Relaxed surfaces of LiNH2 (P-421m)

Miller indices refer to the conventional cell with roughly a = 3.6 Å, c = 4.8 Å. A slab's termination, or an adsorbate's site, needn't be the most stable one. Unless it was free, the lattice is the bulk crystal's, which may come from another functional.

A (001) slab (12 H, 6 Li and 6 N atoms), relaxed in r2SCAN+rVV10:
24
Lattice="3.5933 0 0 0 3.5933 0 0 0 26.7696" pbc="T T F"
H 1.246 0.551 7.06
H 2.348 3.042 7.06
N 1.797 0 7.723
Li 0 0 8.76
Li 1.797 1.797 8.76
N 0 1.797 9.802
H 3.043 1.246 10.468
H 0.551 2.347 10.468
H 1.246 0.551 11.68
H 2.348 3.042 11.68
N 1.797 0 12.346
Li 0 0 13.385
Li 1.797 1.797 13.385
N 0 1.797 14.423
H 3.042 1.246 15.089
H 0.551 2.348 15.089
H 1.246 0.551 16.302
H 2.347 3.043 16.302
N 1.797 0 16.968
Li 0 0 18.009
Li 1.797 1.797 18.009
N 0 1.797 19.047
H 3.042 1.246 19.709
H 0.551 2.348 19.709

A (103) slab (32 H, 16 Li and 16 N atoms), relaxed in r2SCAN+rVV10:
64
Lattice="3.5933 0 0 0 11.7341 0 0 0 26.8853" pbc="T T F"
H 0.559 11.506 6.975
H 3.151 10.405 7.456
N 0.048 11.226 7.814
Li 3.546 1.437 8.41
H 0.53 8.332 8.457
H 1.682 2.886 8.558
Li 1.842 11.646 8.708
H 3.081 7.278 8.945
N 1.752 1.946 8.95
N 0.008 8.083 9.3
Li 0.02 10.127 9.574
H 1.88 2.141 9.943
H 0.555 5.114 9.923
Li 1.806 8.503 10.227
H 3.096 4.05 10.339
N 1.811 10.574 10.471
N 3.585 4.856 10.737
H 1.304 11.401 10.802
Li 3.593 6.903 11.004
H 0.39 1.914 11.267
H 2.32 10.344 11.328
Li 1.793 5.257 11.669
H 3.032 0.792 11.761
N 1.795 7.329 11.93
N 3.544 1.597 12.135
H 1.266 8.127 12.295
Li 3.571 3.654 12.436
H 0.505 10.314 12.686
H 2.324 7.087 12.772
Li 1.751 1.989 13.062
H 3.055 9.248 13.144
N 1.774 4.057 13.363
N 3.571 10.048 13.523
H 1.259 4.858 13.741
Li 3.548 0.383 13.823
H 0.527 7.019 14.113
H 2.301 3.791 14.2
Li 1.774 10.451 14.45
H 3.063 5.978 14.591
N 1.747 0.774 14.75
N 3.591 6.777 14.956
H 1.236 1.579 15.124
Li 3.59 8.849 15.217
H 2.187 0.458 15.618
H 0.523 3.762 15.557
Li 1.796 7.203 15.881
H 3.101 2.705 16.084
N 1.788 9.249 16.149
N 0.014 3.532 16.415
H 1.299 10.055 16.546
Li 0.009 5.603 16.658
H 0.083 0.23 16.942
H 2.352 8.991 16.962
Li 1.817 3.978 17.311
N 1.805 6.022 17.585
N 3.549 0.425 17.935
H 1.284 6.827 17.94
Li 0.045 2.459 18.177
H 3.479 11.219 18.328
H 2.327 5.773 18.428
Li 1.749 0.934 18.476
N 1.845 2.88 19.072
H 1.354 3.7 19.43
H 2.356 2.599 19.91

A (102) slab (24 H, 12 Li and 12 N atoms), relaxed in r2SCAN+rVV10:
48
Lattice="3.5933 0 0 0 8.5516 0 0 0 26.3179" pbc="T T F"
H 0.536 0.238 6.998
H 3.159 7.768 7.681
N 0.04 0.098 7.88
Li 3.538 2.114 8.149
H 1.677 3.576 8.061
N 1.744 2.707 8.593
Li 1.833 0.658 8.681
H 0.547 5.96 9.024
H 1.864 3.051 9.546
H 3.121 4.96 9.641
Li 0.011 7.891 9.815
N 3.592 5.837 9.879
N 1.803 8.479 10.612
Li 1.8 6.393 10.71
H 1.317 0.812 10.79
H 0.367 3.099 10.883
H 2.299 8.386 11.502
H 3.058 2.049 11.583
N 3.545 2.923 11.8
Li 3.575 4.998 11.778
Li 1.753 3.463 12.631
N 1.777 5.554 12.604
H 0.487 0.09 12.833
H 1.278 6.421 12.822
H 2.284 5.428 13.485
H 3.075 7.649 13.496
Li 3.55 2.056 13.687
N 3.574 8.516 13.714
Li 1.778 0.521 14.54
N 1.748 2.595 14.518
H 1.261 3.47 14.734
H 0.503 5.684 14.815
H 2.164 2.419 15.435
H 3.113 4.707 15.528
Li 0.004 7.677 15.608
N 0.007 5.591 15.706
N 1.795 8.234 16.439
Li 1.808 6.179 16.503
H 1.324 0.558 16.677
H 0.067 2.467 16.772
H 2.343 8.111 17.294
Li 0.037 4.86 17.637
N 3.541 2.812 17.725
Li 1.741 3.404 18.169
H 3.474 1.943 18.257
N 1.837 5.42 18.438
H 1.362 6.302 18.637
H 2.332 5.281 19.319

A (001) slab (20 H, 10 Li and 10 N atoms), relaxed in r2SCAN+rVV10 with the first 14 atoms held:
40
Lattice="3.5933 0 0 0 3.5933 0 0 0 36.0394" pbc="T T F"
N 0 1.797 14.432
H 3.037 1.24 15.105
H 0.556 2.353 15.105
H 1.24 0.556 16.3
H 2.353 3.037 16.3
N 1.797 0 16.972
Li 0 0 18.02
Li 1.797 1.797 18.02
N 0 1.797 19.067
H 3.037 1.24 19.74
H 0.556 2.353 19.74
H 1.24 0.556 20.935
H 2.353 3.037 20.935
N 1.797 0 21.607
H 1.246 0.551 7.077
H 2.347 3.043 7.077
N 1.797 0 7.74
Li 0 0 8.776
Li 1.797 1.797 8.776
N 0 1.797 9.815
H 3.043 1.246 10.481
H 0.551 2.347 10.481
H 1.246 0.551 11.693
H 2.347 3.043 11.693
N 1.797 0 12.359
Li 0 0 13.397
Li 1.797 1.797 13.397
Li 0 0 22.643
Li 1.797 1.797 22.643
N 0 1.797 23.68
H 3.043 1.246 24.346
H 0.551 2.347 24.346
H 1.246 0.551 25.558
H 2.347 3.043 25.558
N 1.797 0 26.224
Li 0 0 27.263
Li 1.797 1.797 27.263
N 0 1.797 28.299
H 3.043 1.246 28.962
H 0.551 2.347 28.962
